Relaxed structures: Pnnm CuSe2(010) on Fm-3m ZrO2(110)

1 cell of CuSe2(010) on 1 of ZrO2(110), with [001] along [1-10]; the film is strained by +1.5% and −3.9% in the plane and +2.1% along its normal. The learned potential PET-MAD placed the film on the substrate, for up to three pairs of terminations. DFT then relaxed up to 6 Å on each side of the interface, with the rest of the substrate held and the rest of the film rigid, and the same atoms of each slab alone.

The interface (4 Cu, 22 O, 8 Se and 11 Zr atoms), relaxed in r2SCAN+rVV10:
45
Lattice="3.5926 0 0 0 5.0807 0 0 0 44.8" pbc="T T F"
O 1.797 1.227 6.589
O 1.796 3.863 6.589
Zr 0.001 5.079 6.853
Zr 1.798 2.539 8.243
O 0.001 1.272 8.426
O 0.002 3.796 8.425
O 1.797 1.271 10.219
O 1.797 3.819 10.22
Zr 0 0 10.293
O 0 1.27 12.008
Zr 1.796 2.54 12.008
O 0 3.811 12.008
Zr 0 0 13.804
O 1.796 1.27 13.804
O 1.796 3.811 13.804
O 0 1.27 15.601
Zr 1.796 2.54 15.601
O 0 3.811 15.601
Zr 0 0 17.397
O 1.796 1.27 17.397
O 1.796 3.811 17.397
O 0 1.27 19.193
Zr 1.796 2.54 19.193
O 0 3.811 19.193
Zr 0.001 0.033 20.922
O 1.796 1.522 21.026
O 1.797 4.068 20.958
O 0.001 1.065 22.805
O 0.001 3.583 22.813
Zr 1.798 2.413 23.006
Zr 0.001 4.922 24.401
O 1.798 1.173 24.629
O 1.798 3.795 24.672
Se 0.015 0.492 27.285
Cu 1.812 1.923 28.118
Se 0.015 3.555 28.553
Se 1.813 0.991 30.467
Cu 0.017 4.464 31.143
Se 1.813 2.885 31.854
Se 0.02 0.34 33.633
Cu 1.814 1.929 34.364
Se 0.015 3.535 35.016
Se 1.816 1.051 36.941
Cu 0.019 4.421 37.323
Se 1.814 3 38.266

The strained slab of Pnnm CuSe2(010) alone (4 Cu and 8 Se atoms), relaxed in r2SCAN+rVV10:
12
Lattice="3.5926 0 0 0 5.0807 0 0 0 25.6" pbc="T T F"
Se 0.021 0.473 7.272
Cu 1.817 1.886 8.202
Se 0.021 3.556 8.559
Se 1.818 0.979 10.517
Cu 0.021 4.468 11.214
Se 1.818 2.887 11.891
Se 0.024 0.344 13.67
Cu 1.818 1.933 14.401
Se 0.019 3.539 15.053
Se 1.82 1.056 16.978
Cu 0.023 4.425 17.359
Se 1.818 3.004 18.302
